Relaxed structures from a DFT study of gaseous WF6(NMe3); name: hexafluoro(trimethylamine)tungsten

They can include metastable forms and fragments. An ion may have rearranged or come apart. Learned potentials proposed many of the starting structures.

The neutral form of WF6(NMe3) (3 C, 6 F, 9 H, 1 N and 1 W atoms, singlet), relaxed in ωB97X-D3(BJ):
20
pbc="F F F"
W -0.78 -1.669 -0.477
F 1.037 -2.082 -0.384
F -0.719 -3.18 -1.554
F -0.547 -1.679 1.376
F -2.25 -2.668 0.078
F -2.139 -0.39 -0.54
F -0.424 -0.893 -2.137
C -0.579 1.101 1.195
N 0.219 0.452 0.122
C 1.599 0.277 0.632
C 0.261 1.382 -1.03
H -1.598 1.288 0.84
H -0.108 2.059 1.465
H -0.611 0.454 2.078
H 2.244 -0.109 -0.164
H 1.985 1.25 0.978
H 1.595 -0.435 1.466
H 0.919 0.981 -1.808
H 0.642 2.36 -0.694
H -0.747 1.503 -1.442

The cation of WF6(NMe3) (3 C, 6 F, 9 H, 1 N and 1 W atoms, charge +1, doublet), relaxed in ωB97X-D3(BJ):
20
pbc="F F F"
W 0.75 -2.552 0.091
F 1.321 -3.411 1.586
F 2.126 -3.198 -0.903
F 1.768 -1.067 0.541
F 0.15 -1.571 -1.366
F -0.63 -1.769 1.052
F -0.339 -3.928 -0.379
C -1.758 0.944 -0.311
N -0.385 1.308 -0.047
C 0.06 1.505 1.313
C 0.516 1.568 -1.145
H -2.246 1.781 -0.843
H -2.284 0.727 0.626
H -1.77 0.066 -0.976
H -0.496 2.359 1.742
H 1.138 1.7 1.339
H -0.188 0.608 1.902
H 0.043 1.308 -2.099
H 1.437 0.982 -0.995
H 0.787 2.639 -1.128

The anion of WF6(NMe3) (3 C, 6 F, 9 H, 1 N and 1 W atoms, charge -1, doublet), relaxed in ωB97X-D3(BJ):
20
pbc="F F F"
W 0.303 -2.983 -0.737
F 0.898 -4.535 0.185
F 1.661 -3.106 -2.037
F 1.488 -1.923 0.351
F -0.298 -1.425 -1.657
F -1.053 -2.835 0.565
F -0.878 -4.042 -1.814
C -0.76 0.58 1.116
N 0.073 1.737 0.807
C -0.734 2.863 0.384
C 1.071 1.403 -0.202
H -1.348 0.232 0.242
H -1.457 0.835 1.932
H -0.131 -0.26 1.44
H -1.311 2.655 -0.547
H -0.092 3.74 0.196
H -1.454 3.131 1.176
H 1.659 0.535 0.129
H 1.749 2.261 -0.35
H 0.614 1.136 -1.179

The neutral form of WF5(NMe3) (3 C, 5 F, 9 H, 1 N and 1 W atoms, doublet), relaxed in ωB97X-D3(BJ):
19
pbc="F F F"
W -1.091 -0.987 -1.154
F -2.488 -0.944 0.14
F -1.676 0.646 -1.784
F -2.118 -2.093 -2.26
F 0.31 -0.94 -2.446
F -0.269 -2.374 -0.245
C 0.138 1.68 -0.03
N 0.232 0.226 0.246
C 1.649 -0.189 0.078
C -0.179 -0.019 1.651
H 0.805 2.227 0.656
H -0.894 2.018 0.112
H 0.437 1.877 -1.067
H 2.286 0.39 0.767
H 1.959 -0.011 -0.958
H 1.746 -1.258 0.301
H -1.215 0.311 1.791
H 0.488 0.532 2.334
H -0.118 -1.093 1.867

The cation of WF5(NMe3) (3 C, 5 F, 9 H, 1 N and 1 W atoms, charge +1, singlet), relaxed in ωB97X-D3(BJ):
19
pbc="F F F"
W -1.097 -0.988 -1.148
F -2.343 -0.893 0.171
F -1.751 0.586 -1.778
F -2.062 -2.063 -2.234
F 0.298 -0.816 -2.301
F -0.291 -2.38 -0.297
C 0.118 1.664 -0.079
N 0.206 0.197 0.218
C 1.643 -0.216 0.078
C -0.188 -0.02 1.65
H 0.796 2.2 0.6
H -0.908 2.014 0.079
H 0.42 1.85 -1.117
H 2.24 0.355 0.803
H 1.998 0.004 -0.935
H 1.747 -1.287 0.289
H -1.198 0.367 1.821
H 0.524 0.518 2.293
H -0.152 -1.091 1.887

The anion of WF5(NMe3) (3 C, 5 F, 9 H, 1 N and 1 W atoms, charge -1, triplet), relaxed in ωB97X-D3(BJ):
19
pbc="F F F"
W -1.077 -0.977 -1.126
F -2.466 -0.957 0.248
F -1.821 0.663 -1.879
F -2.188 -2.09 -2.316
F 0.383 -0.889 -2.426
F -0.244 -2.526 -0.261
C 0.153 1.68 -0.055
N 0.26 0.251 0.275
C 1.655 -0.195 0.11
C -0.166 0.019 1.664
H 0.806 2.282 0.607
H -0.891 2 0.052
H 0.441 1.829 -1.104
H 2.321 0.364 0.796
H 1.961 -0.037 -0.932
H 1.708 -1.27 0.324
H -1.206 0.344 1.784
H 0.492 0.567 2.367
H -0.121 -1.058 1.872
